Relaxed structures: Fm-3m Ba2MgWO6(100) on Pnma LaYO3(100)

3 cells of Ba2MgWO6(100) on 2 of LaYO3(100), with [011] along [001]; the film is strained by +2.8% and −0.9% in the plane and −0.4% along its normal. The learned potential PET-MAD placed the film on the substrate, for up to three pairs of terminations. DFT then relaxed up to 6 Å on each side of the interface, with the rest of the substrate held and the rest of the film rigid, and the same atoms of each slab alone.

The interface (30 Ba, 24 La, 15 Mg, 162 O, 15 W and 24 Y atoms), relaxed in r2SCAN+rVV10:
270
Lattice="5.8676 0 0 0 16.9742 0 0 0 50.4" pbc="T T F"
O 5.118 0.135 6.728
O 5.119 4.106 6.731
O 5.118 8.622 6.728
O 5.119 12.593 6.731
O 2.282 2.12 7.196
O 2.282 10.607 7.196
La 5.817 6.365 7.379
La 5.817 14.852 7.379
Y 3.102 0.098 7.589
Y 3.101 4.144 7.591
Y 3.102 8.585 7.589
Y 3.101 12.631 7.591
La 0.062 2.122 7.683
La 0.062 10.609 7.683
O 3.574 6.364 7.8
O 3.574 14.851 7.8
O 1.265 7.856 8.749
O 1.265 16.343 8.749
O 1.266 4.877 8.753
O 1.266 13.364 8.753
O 4.008 0.545 9.462
O 4.009 3.692 9.461
O 4.008 9.032 9.462
O 4.009 12.179 9.461
O 0.772 2.121 10.14
O 0.772 10.609 10.14
La 2.799 6.365 10.225
La 2.799 14.852 10.225
Y 0.029 0.01 10.544
Y 0.031 4.232 10.544
Y 0.029 8.497 10.544
Y 0.031 12.719 10.544
O 5.147 6.366 10.845
O 5.147 14.853 10.845
La 3.021 2.121 10.905
La 3.021 10.608 10.905
O 1.808 4.83 11.748
O 1.808 7.901 11.748
O 1.808 13.317 11.748
O 1.808 16.388 11.748
O 4.741 0.587 12.429
O 4.741 3.657 12.429
O 4.741 9.074 12.429
O 4.741 12.144 12.429
O 2.17 2.122 13.243
O 2.17 10.609 13.243
La 0.093 6.365 13.305
La 0.093 14.852 13.305
Y 2.934 0 13.607
Y 2.934 4.244 13.607
Y 2.934 8.487 13.607
Y 2.934 12.731 13.607
La 5.774 2.122 13.909
La 5.774 10.609 13.909
O 3.697 6.365 13.971
O 3.697 14.852 13.971
O 1.126 4.83 14.785
O 1.126 7.901 14.785
O 1.126 13.317 14.785
O 1.126 16.388 14.785
O 4.06 0.587 15.466
O 4.06 3.657 15.466
O 4.06 9.074 15.466
O 4.06 12.144 15.466
O 0.764 2.122 16.281
La 2.841 6.365 16.342
O 0.764 10.609 16.281
La 2.841 14.852 16.342
Y 0 0 16.644
Y 0 4.244 16.644
Y 0 8.487 16.644
Y 0 12.731 16.644
La 3.027 2.122 16.946
La 3.027 10.609 16.946
O 5.104 6.365 17.008
O 5.104 14.852 17.008
O 1.808 4.83 17.823
O 1.808 7.901 17.823
O 1.808 13.317 17.823
O 1.808 16.388 17.823
O 4.741 0.587 18.503
O 4.741 3.657 18.503
O 4.741 9.074 18.503
O 4.741 12.144 18.503
O 2.249 2.152 19.309
La 0.111 6.401 19.378
O 2.174 10.596 19.395
La 0.09 14.848 19.382
Y 2.948 0.006 19.602
Y 2.98 4.224 19.698
Y 2.932 8.519 19.737
Y 2.921 12.723 19.697
O 3.655 14.823 19.886
La 5.803 2.041 19.95
La 5.767 10.663 20.069
O 3.724 6.411 20.15
O 1.135 16.41 20.698
O 0.992 13.091 20.814
O 0.971 8.047 20.879
O 1.26 5.009 21.006
O 4.296 0.519 21.319
O 4.225 3.748 21.515
O 4.004 9.078 21.688
O 4.018 12.184 21.673
O 0.824 2.162 22.165
La 3.035 15.052 22.242
La 2.953 6.239 22.439
O 0.534 10.631 22.556
Y 0.21 0.037 22.721
Y 0.142 4.165 22.706
Y 5.806 8.427 22.794
Y 5.86 12.916 22.775
O 5.219 14.946 22.828
La 3.196 1.842 22.886
La 2.77 10.698 23.061
O 5.1 6.236 23.288
O 2.243 16.775 23.302
O 2.018 8.2 23.57
O 1.999 13.453 23.599
O 2.231 4.145 23.711
O 4.912 0.946 24.358
O 2.217 1.747 25.177
O 0.144 4.027 25.218
O 3.423 9.748 25.268
Mg 4.934 5.776 25.449
O 0.613 9.64 25.416
O 0.423 12.567 25.4
Mg 4.819 16.367 25.439
W 1.894 3.448 25.485
W 2.018 8.321 25.509
W 1.935 13.848 25.473
O 0.62 15.245 25.538
O 3.279 15.163 25.5
O 3.423 7.084 25.609
O 3.308 12.471 25.588
O 0.716 6.986 25.651
Mg 4.944 11.107 25.655
O 3.406 4.355 25.92
O 1.633 3.055 27.346
Ba 1.904 16.839 27.294
Ba 4.839 2.728 27.408
O 2.067 8.498 27.44
O 1.891 13.852 27.413
Ba 4.874 13.925 27.434
Ba 4.943 8.396 27.494
Ba 1.97 11.163 27.499
O 4.841 16.872 27.485
O 5.029 5.624 27.632
O 4.926 11.135 27.621
Ba 1.999 5.775 27.727
O 0.364 1.264 29.432
O 3.474 1.269 29.419
O 0.371 15.542 29.441
Mg 1.908 2.76 29.478
O 3.525 4.218 29.461
W 4.92 5.567 29.519
O 3.533 6.941 29.532
W 4.896 11.214 29.542
O 0.392 12.573 29.534
O 3.52 12.567 29.506
Mg 1.939 14.026 29.473
O 3.479 15.54 29.458
W 4.861 16.875 29.462
O 0.41 4.221 29.586
O 0.424 6.957 29.575
Mg 1.977 8.453 29.555
O 0.416 9.867 29.56
O 3.517 9.868 29.554
O 4.883 5.571 31.436
O 4.883 11.229 31.436
O 4.883 16.887 31.436
Ba 4.883 2.742 31.523
Ba 1.949 5.571 31.507
Ba 4.883 8.4 31.523
Ba 1.949 11.229 31.507
Ba 4.883 14.058 31.523
Ba 1.949 16.887 31.507
O 1.95 2.743 31.594
O 1.95 8.401 31.594
O 1.95 14.059 31.594
O 0.564 1.396 33.525
O 3.335 1.395 33.523
W 1.949 2.742 33.525
O 0.562 4.087 33.525
O 3.335 4.09 33.527
Mg 4.883 5.571 33.525
O 0.564 7.054 33.525
O 3.335 7.053 33.523
W 1.949 8.4 33.525
O 0.562 9.745 33.525
O 3.335 9.748 33.527
Mg 4.883 11.229 33.525
O 0.564 12.712 33.525
O 3.335 12.711 33.523
W 1.949 14.058 33.525
O 0.562 15.404 33.525
O 3.335 15.406 33.527
Mg 4.883 16.887 33.525
O 1.95 2.742 35.456
Ba 4.883 2.742 35.527
Ba 1.949 5.571 35.542
O 1.95 8.4 35.456
Ba 4.883 8.4 35.527
Ba 1.949 11.229 35.542
O 1.95 14.058 35.456
Ba 4.883 14.058 35.527
Ba 1.949 16.887 35.542
O 4.883 5.572 35.614
O 4.883 11.23 35.614
O 4.883 16.888 35.614
O 0.401 1.261 37.546
O 3.496 1.258 37.544
Mg 1.949 2.742 37.545
O 0.401 4.224 37.543
O 3.498 4.225 37.545
W 4.883 5.571 37.544
O 0.401 6.919 37.546
O 3.496 6.917 37.544
Mg 1.949 8.4 37.545
O 0.401 9.882 37.543
O 3.498 9.883 37.545
W 4.883 11.229 37.544
O 0.401 12.577 37.546
O 3.496 12.575 37.544
Mg 1.949 14.058 37.545
O 0.401 15.54 37.543
O 3.498 15.541 37.545
W 4.883 16.887 37.544
Ba 1.95 5.573 39.531
O 4.884 5.57 39.466
Ba 1.95 11.231 39.531
O 4.884 11.228 39.466
Ba 1.95 16.889 39.531
O 4.884 16.886 39.466
O 1.949 2.742 39.628
Ba 4.884 2.743 39.554
O 1.949 8.4 39.628
Ba 4.884 8.402 39.554
O 1.949 14.058 39.628
Ba 4.884 14.06 39.554
O 0.576 1.387 41.565
O 3.328 1.389 41.56
W 1.95 2.743 41.561
O 0.572 4.092 41.565
O 3.326 4.094 41.563
O 0.576 7.045 41.565
O 3.328 7.048 41.56
W 1.95 8.401 41.561
O 0.572 9.75 41.565
O 3.326 9.752 41.563
O 0.576 12.704 41.565
O 3.328 12.706 41.56
W 1.95 14.059 41.561
O 0.572 15.408 41.565
O 3.326 15.411 41.563
Mg 4.883 5.571 41.652
Mg 4.883 11.229 41.652
Mg 4.883 16.887 41.652
O 1.952 2.74 43.487
Ba 4.886 2.742 43.491
Ba 1.962 5.574 43.504
O 1.952 8.398 43.487
Ba 4.886 8.4 43.491
Ba 1.962 11.232 43.504
O 1.952 14.056 43.487
Ba 4.886 14.058 43.491
Ba 1.962 16.89 43.504
O 4.869 5.568 43.683
O 4.869 11.226 43.683
O 4.869 16.884 43.683

The strained slab of Fm-3m Ba2MgWO6(100) alone (30 Ba, 15 Mg, 90 O and 15 W atoms), relaxed in r2SCAN+rVV10:
150
Lattice="5.8676 0 0 0 16.9742 0 0 0 32" pbc="T T F"
O 0.607 1.415 6.911
O 3.294 1.415 6.911
O 0.608 4.064 6.912
O 3.294 4.064 6.91
Mg 4.883 5.57 6.926
O 0.608 7.073 6.911
O 3.295 7.073 6.912
O 0.608 9.722 6.911
O 3.295 9.722 6.911
Mg 4.883 11.228 6.926
O 0.608 12.732 6.911
O 3.295 12.731 6.912
O 0.608 15.38 6.912
O 3.294 15.38 6.91
Mg 4.883 16.886 6.926
W 1.951 2.74 7.092
W 1.951 8.398 7.092
W 1.951 14.056 7.092
Ba 4.884 2.741 8.83
Ba 4.884 8.399 8.83
Ba 4.884 14.057 8.83
O 1.951 2.74 8.914
Ba 1.95 5.569 8.87
O 1.951 8.398 8.914
Ba 1.95 11.227 8.87
O 1.951 14.056 8.914
Ba 1.949 16.885 8.87
O 4.884 5.569 8.981
O 4.884 11.227 8.981
O 4.884 16.885 8.981
O 0.395 1.265 10.919
O 3.505 1.265 10.919
O 0.395 4.214 10.919
O 3.505 4.215 10.919
W 4.883 5.569 10.917
O 0.395 6.923 10.919
O 3.505 6.923 10.919
O 0.395 9.872 10.919
O 3.505 9.873 10.919
W 4.884 11.227 10.917
O 0.395 12.581 10.919
O 3.505 12.581 10.919
O 0.395 15.53 10.919
O 3.505 15.531 10.919
W 4.883 16.885 10.917
Mg 1.949 2.74 10.975
Mg 1.949 8.398 10.975
Mg 1.949 14.056 10.975
O 4.884 5.569 12.847
O 4.884 11.227 12.847
O 4.884 16.885 12.847
Ba 4.883 2.74 12.934
Ba 1.949 5.569 12.919
Ba 4.883 8.398 12.934
Ba 1.949 11.227 12.919
Ba 4.883 14.056 12.934
Ba 1.949 16.885 12.919
O 1.95 2.741 13.006
O 1.95 8.399 13.006
O 1.95 14.057 13.006
O 0.564 1.394 14.937
O 3.335 1.393 14.935
W 1.95 2.74 14.937
O 0.562 4.085 14.936
O 3.335 4.088 14.938
Mg 4.883 5.569 14.937
O 0.564 7.052 14.937
O 3.335 7.051 14.935
W 1.95 8.398 14.937
O 0.562 9.744 14.936
O 3.335 9.746 14.938
Mg 4.883 11.227 14.937
O 0.564 12.71 14.937
O 3.335 12.709 14.935
W 1.95 14.056 14.937
O 0.562 15.402 14.936
O 3.335 15.404 14.938
Mg 4.883 16.885 14.937
O 1.95 2.74 16.867
Ba 4.883 2.74 16.939
O 1.95 8.398 16.867
Ba 4.883 8.398 16.939
O 1.95 14.056 16.867
Ba 4.883 14.056 16.939
Ba 1.949 5.569 16.954
O 4.884 5.57 17.026
Ba 1.949 11.227 16.954
O 4.884 11.228 17.026
Ba 1.949 16.885 16.954
O 4.884 16.886 17.026
O 0.401 1.259 18.958
O 3.496 1.256 18.956
Mg 1.949 2.74 18.956
O 0.401 4.222 18.955
O 3.498 4.223 18.957
W 4.883 5.569 18.956
O 0.401 6.917 18.958
O 3.496 6.915 18.956
Mg 1.949 8.398 18.956
O 0.401 9.88 18.955
O 3.498 9.881 18.957
W 4.883 11.227 18.956
O 0.401 12.575 18.958
O 3.496 12.573 18.956
Mg 1.949 14.056 18.956
O 0.401 15.538 18.955
O 3.498 15.539 18.957
W 4.883 16.886 18.956
Ba 1.95 5.571 20.942
O 4.884 5.568 20.877
Ba 1.95 11.229 20.942
O 4.884 11.226 20.877
Ba 1.95 16.887 20.942
O 4.884 16.884 20.877
O 1.949 2.74 21.04
Ba 4.884 2.741 20.965
O 1.949 8.398 21.04
Ba 4.884 8.4 20.965
O 1.949 14.056 21.04
Ba 4.884 14.058 20.965
O 0.576 1.386 22.976
O 3.328 1.388 22.972
W 1.95 2.741 22.973
O 0.573 4.09 22.977
O 3.327 4.093 22.975
O 0.576 7.044 22.976
O 3.328 7.046 22.972
W 1.95 8.399 22.973
O 0.573 9.748 22.977
O 3.327 9.751 22.975
O 0.576 12.702 22.976
O 3.328 12.704 22.972
W 1.95 14.058 22.973
O 0.573 15.406 22.977
O 3.327 15.409 22.975
Mg 4.883 5.569 23.064
Mg 4.883 11.227 23.064
Mg 4.883 16.886 23.064
O 1.952 2.738 24.898
Ba 4.886 2.74 24.902
Ba 1.962 5.572 24.915
O 1.952 8.396 24.898
Ba 4.886 8.398 24.902
Ba 1.962 11.23 24.915
O 1.952 14.054 24.898
Ba 4.886 14.056 24.902
Ba 1.962 16.888 24.915
O 4.869 5.566 25.095
O 4.869 11.225 25.095
O 4.869 16.883 25.095

The interface (30 Ba, 24 La, 15 Mg, 162 O, 15 W and 24 Y atoms), relaxed in r2SCAN+rVV10:
270
Lattice="5.8676 0 0 0 16.9742 0 0 0 50.4" pbc="T T F"
O 5.118 0.135 6.563
O 5.119 4.106 6.565
O 5.118 8.622 6.563
O 5.119 12.593 6.565
O 2.282 2.12 7.03
O 2.282 10.607 7.03
La 5.817 6.365 7.214
La 5.817 14.852 7.214
Y 3.102 0.098 7.424
Y 3.101 4.144 7.426
Y 3.102 8.585 7.424
Y 3.101 12.631 7.426
La 0.062 2.122 7.517
La 0.062 10.609 7.517
O 3.574 6.364 7.635
O 3.574 14.851 7.635
O 1.266 4.877 8.587
O 1.265 7.856 8.584
O 1.266 13.364 8.587
O 1.265 16.343 8.584
O 4.008 0.545 9.296
O 4.009 3.692 9.296
O 4.008 9.032 9.296
O 4.009 12.179 9.296
O 0.772 2.121 9.974
O 0.772 10.609 9.974
La 2.799 6.365 10.06
La 2.799 14.852 10.06
Y 0.029 0.01 10.378
Y 0.031 4.232 10.379
Y 0.029 8.497 10.378
Y 0.031 12.719 10.379
La 3.021 2.121 10.739
O 5.147 6.366 10.679
La 3.021 10.608 10.739
O 5.147 14.853 10.679
O 1.808 4.83 11.582
O 1.808 7.901 11.582
O 1.808 13.317 11.582
O 1.808 16.388 11.582
O 4.741 0.587 12.263
O 4.741 3.657 12.263
O 4.741 9.074 12.263
O 4.741 12.144 12.263
O 2.17 2.122 13.078
La 0.093 6.365 13.139
O 2.17 10.609 13.078
La 0.093 14.852 13.139
Y 2.934 0 13.441
Y 2.934 4.244 13.441
Y 2.934 8.487 13.441
Y 2.934 12.731 13.441
La 5.774 2.122 13.744
La 5.774 10.609 13.744
O 3.697 6.365 13.805
O 3.697 14.852 13.805
O 1.126 4.83 14.62
O 1.126 7.901 14.62
O 1.126 13.317 14.62
O 1.126 16.388 14.62
O 4.06 0.587 15.301
O 4.06 3.657 15.301
O 4.06 9.074 15.301
O 4.06 12.144 15.301
O 0.764 2.122 16.115
O 0.764 10.609 16.115
La 2.841 6.365 16.177
La 2.841 14.852 16.177
Y 0 0 16.479
Y 0 4.244 16.479
Y 0 8.487 16.479
Y 0 12.731 16.479
La 3.027 2.122 16.781
O 5.104 6.365 16.843
La 3.027 10.609 16.781
O 5.104 14.852 16.843
O 1.808 4.83 17.657
O 1.808 7.901 17.657
O 1.808 13.317 17.657
O 1.808 16.388 17.657
O 4.741 0.587 18.338
O 4.741 3.657 18.338
O 4.741 9.074 18.338
O 4.741 12.144 18.338
La 0.075 6.362 19.177
O 2.247 10.631 19.19
La 0.121 14.928 19.186
O 2.209 2.124 19.262
Y 2.922 8.48 19.442
Y 2.96 4.226 19.518
Y 2.996 12.803 19.572
Y 2.997 -0.001 19.68
La 5.807 10.594 19.742
O 3.679 6.356 19.806
La 5.746 2.078 19.875
O 3.764 14.885 19.986
O 1.081 13.286 20.611
O 0.999 16.673 20.621
O 1.108 4.801 20.686
O 1.102 7.879 20.656
O 4.08 8.954 21.238
O 4.29 0.755 21.422
O 4.192 3.703 21.379
O 4.116 12.213 21.472
O 0.667 10.541 22.002
La 2.808 6.501 22.134
Y 0.217 12.655 22.418
Y 0.1 4.459 22.529
Y 5.777 8.47 22.547
La 2.933 10.39 22.636
Y 0.271 16.918 22.614
O 0.576 2.208 22.908
La 3.03 2.336 22.932
La 3.183 14.563 22.89
O 4.97 6.375 22.98
O 5.503 14.78 23.137
O 2.121 4.639 23.431
O 2.329 16.663 23.439
O 1.866 8.165 23.543
O 2.089 12.663 23.591
O 4.547 9.627 24.134
O 3.584 2.737 25.292
Ba 3.313 5.511 25.579
O 3.521 14.301 25.606
Ba 0.424 2.808 25.731
Ba 0.461 14.271 25.713
O 0.356 5.668 25.816
Ba 0.44 8.623 25.777
Ba 3.399 11.636 25.802
O 0.314 0.072 25.86
O 0.442 11.464 25.895
Ba 3.325 16.963 25.851
O 1.858 7.08 27.637
O 1.818 1.439 27.702
Mg 3.388 2.869 27.706
O 1.824 4.357 27.666
O 4.905 4.367 27.729
W 0.424 5.723 27.665
O 4.906 7.121 27.672
O 1.874 10.012 27.677
O 4.919 10.023 27.744
W 0.454 11.411 27.748
Mg 3.397 14.255 27.719
W 0.411 0.075 27.769
O 4.922 1.451 27.801
O 1.845 12.75 27.809
O 4.95 12.753 27.814
O 1.803 15.703 27.754
O 4.927 15.703 27.848
Mg 3.385 8.563 27.913
O 0.444 5.749 29.629
O 0.469 0.107 29.702
Ba 3.369 5.703 29.72
O 0.473 11.34 29.697
Ba 3.362 0.083 29.78
Ba 0.445 2.919 29.769
O 3.363 2.91 29.849
Ba 0.445 8.552 29.777
Ba 3.382 11.412 29.768
Ba 0.452 14.223 29.792
O 3.369 8.55 29.863
O 3.373 14.227 29.858
Mg 0.442 0.075 31.78
O 1.991 1.558 31.78
O 4.762 1.556 31.778
W 3.376 2.904 31.779
O 1.989 4.249 31.779
O 4.762 4.252 31.781
Mg 0.442 5.733 31.78
O 1.991 7.216 31.78
O 4.762 7.215 31.778
W 3.376 8.562 31.779
O 1.989 9.907 31.779
O 4.762 9.91 31.781
Mg 0.442 11.391 31.78
O 1.991 12.874 31.78
O 4.762 12.873 31.778
W 3.376 14.22 31.779
O 1.989 15.565 31.779
O 4.762 15.568 31.781
O 3.377 2.904 33.71
O 3.377 8.562 33.71
O 3.377 14.22 33.71
Ba 3.376 0.075 33.797
Ba 0.442 2.904 33.782
Ba 3.376 5.733 33.797
Ba 0.442 8.562 33.782
Ba 3.376 11.391 33.797
Ba 0.442 14.22 33.782
O 0.443 0.075 33.869
O 0.443 5.734 33.869
O 0.443 11.392 33.869
W 0.443 0.075 35.799
O 1.828 1.423 35.801
O 4.923 1.42 35.799
Mg 3.376 2.904 35.799
O 1.828 4.386 35.798
O 4.925 4.387 35.8
W 0.443 5.733 35.799
O 1.828 7.081 35.801
O 4.923 7.078 35.799
Mg 3.376 8.562 35.799
O 1.828 10.044 35.798
O 4.925 10.045 35.8
W 0.443 11.391 35.799
O 1.828 12.739 35.801
O 4.923 12.736 35.799
Mg 3.376 14.22 35.799
O 1.828 15.702 35.798
O 4.925 15.703 35.8
O 0.443 0.075 37.73
O 0.443 5.733 37.73
O 0.443 11.391 37.73
Ba 3.376 0.075 37.801
Ba 0.442 2.904 37.817
Ba 3.376 5.733 37.801
Ba 0.442 8.562 37.817
Ba 3.376 11.391 37.801
Ba 0.442 14.22 37.817
O 3.377 2.905 37.888
O 3.377 8.563 37.888
O 3.377 14.221 37.888
Mg 0.441 0.074 39.765
O 2 1.548 39.815
O 4.755 1.549 39.814
W 3.376 2.904 39.821
O 1.996 4.255 39.815
O 4.755 4.258 39.816
Mg 0.441 5.732 39.765
O 2 7.206 39.815
O 4.755 7.207 39.814
W 3.376 8.562 39.821
O 1.996 9.914 39.815
O 4.755 9.916 39.816
Mg 0.441 11.391 39.765
O 2 12.864 39.815
O 4.755 12.865 39.814
W 3.376 14.22 39.821
O 1.996 15.572 39.815
O 4.755 15.574 39.816
O 0.446 0.073 41.823
O 3.376 2.903 41.754
O 0.446 5.731 41.823
O 3.376 8.561 41.754
O 0.446 11.389 41.823
O 3.376 14.219 41.754
Ba 3.379 0.077 41.909
Ba 0.446 2.903 41.871
Ba 3.379 5.735 41.909
Ba 0.446 8.561 41.871
Ba 3.379 11.393 41.909
Ba 0.446 14.22 41.871
W 0.445 0.074 43.65
W 0.445 5.732 43.65
W 0.445 11.39 43.65
O 1.789 1.398 43.831
O 4.969 1.399 43.824
Mg 3.378 2.904 43.813
O 1.789 4.408 43.826
O 4.969 4.409 43.826
O 1.789 7.056 43.831
O 4.969 7.057 43.824
Mg 3.378 8.562 43.813
O 1.789 10.066 43.826
O 4.969 10.067 43.826
O 1.789 12.715 43.831
O 4.969 12.715 43.824
Mg 3.378 14.22 43.813
O 1.789 15.724 43.826
O 4.969 15.725 43.826

The strained slab of Fm-3m Ba2MgWO6(100) alone (30 Ba, 15 Mg, 90 O and 15 W atoms), relaxed in r2SCAN+rVV10:
150
Lattice="5.8676 0 0 0 16.9742 0 0 0 32" pbc="T T F"
O 3.22 2.861 6.917
O 3.217 8.521 6.917
O 3.214 14.177 6.916
O 0.467 0.082 7.1
Ba 3.38 0.103 7.105
Ba 0.554 2.904 7.077
O 0.467 5.74 7.1
Ba 3.378 5.76 7.106
Ba 0.556 8.562 7.076
O 0.469 11.398 7.1
Ba 3.378 11.417 7.105
Ba 0.558 14.22 7.074
Mg 3.38 2.906 8.942
Mg 3.38 8.564 8.942
Mg 3.38 14.222 8.941
W 0.435 0.074 9.026
O 4.927 1.429 9.011
O 1.814 4.384 9.045
O 4.925 4.378 9
W 0.435 5.732 9.026
O 4.926 7.087 9.01
O 1.814 10.042 9.046
O 4.925 10.036 8.999
W 0.435 11.39 9.026
O 4.927 12.745 9.008
O 1.815 15.7 9.045
O 4.925 15.694 8.998
O 1.811 1.423 9.058
O 1.811 7.081 9.058
O 1.811 12.739 9.058
O 0.41 0.068 10.96
Ba 3.368 0.073 11.041
O 0.41 5.727 10.96
Ba 3.367 5.731 11.042
O 0.409 11.385 10.96
Ba 3.368 11.389 11.042
Ba 0.431 2.902 11.064
O 3.374 2.905 11.118
Ba 0.431 8.56 11.064
O 3.374 8.563 11.118
Ba 0.431 14.218 11.064
O 3.374 14.221 11.118
Mg 0.431 0.073 13.044
O 1.98 1.556 13.044
O 4.751 1.555 13.042
W 3.365 2.902 13.043
O 1.978 4.248 13.043
O 4.751 4.25 13.045
Mg 0.431 5.731 13.044
O 1.98 7.214 13.044
O 4.751 7.213 13.042
W 3.365 8.56 13.043
O 1.978 9.906 13.043
O 4.751 9.908 13.045
Mg 0.431 11.389 13.044
O 1.98 12.872 13.044
O 4.751 12.871 13.042
W 3.365 14.219 13.043
O 1.978 15.564 13.043
O 4.751 15.566 13.045
Ba 0.431 2.902 15.046
O 3.366 2.902 14.974
Ba 0.431 8.56 15.046
O 3.366 8.56 14.974
Ba 0.431 14.218 15.046
O 3.366 14.218 14.974
O 0.432 0.074 15.133
Ba 3.365 0.073 15.061
O 0.432 5.732 15.133
Ba 3.365 5.731 15.061
O 0.432 11.39 15.133
Ba 3.365 11.389 15.061
W 0.432 0.073 17.063
O 1.817 1.421 17.065
O 4.912 1.419 17.063
Mg 3.365 2.902 17.063
O 1.817 4.384 17.062
O 4.914 4.385 17.064
W 0.432 5.731 17.063
O 1.817 7.079 17.065
O 4.912 7.077 17.063
Mg 3.365 8.56 17.063
O 1.817 10.042 17.062
O 4.914 10.043 17.064
W 0.432 11.39 17.063
O 1.817 12.737 17.065
O 4.912 12.735 17.063
Mg 3.365 14.219 17.063
O 1.817 15.7 17.062
O 4.914 15.701 17.064
O 0.432 0.073 18.994
O 0.432 5.731 18.994
O 0.432 11.389 18.994
Ba 3.365 0.073 19.065
Ba 0.431 2.902 19.081
Ba 3.365 5.731 19.065
Ba 0.431 8.56 19.081
Ba 3.365 11.389 19.065
Ba 0.431 14.218 19.081
O 3.366 2.903 19.152
O 3.366 8.561 19.152
O 3.366 14.219 19.152
Mg 0.431 0.073 21.029
Mg 0.431 5.731 21.029
Mg 0.431 11.389 21.029
O 1.989 1.546 21.078
O 4.744 1.547 21.078
W 3.365 2.903 21.085
O 1.986 4.254 21.079
O 4.744 4.256 21.08
O 1.989 7.204 21.078
O 4.744 7.205 21.078
W 3.365 8.561 21.085
O 1.986 9.912 21.079
O 4.744 9.914 21.08
O 1.989 12.862 21.078
O 4.744 12.863 21.078
W 3.365 14.219 21.085
O 1.986 15.57 21.079
O 4.744 15.572 21.08
O 3.365 2.901 23.018
O 3.365 8.559 23.018
O 3.365 14.217 23.018
O 0.436 0.072 23.087
Ba 0.435 2.902 23.135
O 0.436 5.73 23.087
Ba 0.435 8.56 23.135
O 0.436 11.388 23.087
Ba 0.435 14.218 23.135
Ba 3.369 0.075 23.173
Ba 3.369 5.733 23.173
Ba 3.369 11.391 23.173
W 0.434 0.073 24.914
W 0.434 5.731 24.914
W 0.434 11.389 24.914
O 1.778 1.397 25.095
O 4.958 1.397 25.088
Mg 3.368 2.903 25.077
O 1.778 4.406 25.09
O 4.958 4.407 25.09
O 1.778 7.055 25.095
O 4.958 7.055 25.088
Mg 3.368 8.561 25.077
O 1.778 10.064 25.09
O 4.958 10.065 25.09
O 1.778 12.713 25.095
O 4.958 12.713 25.088
Mg 3.368 14.219 25.077
O 1.778 15.722 25.09
O 4.958 15.723 25.09
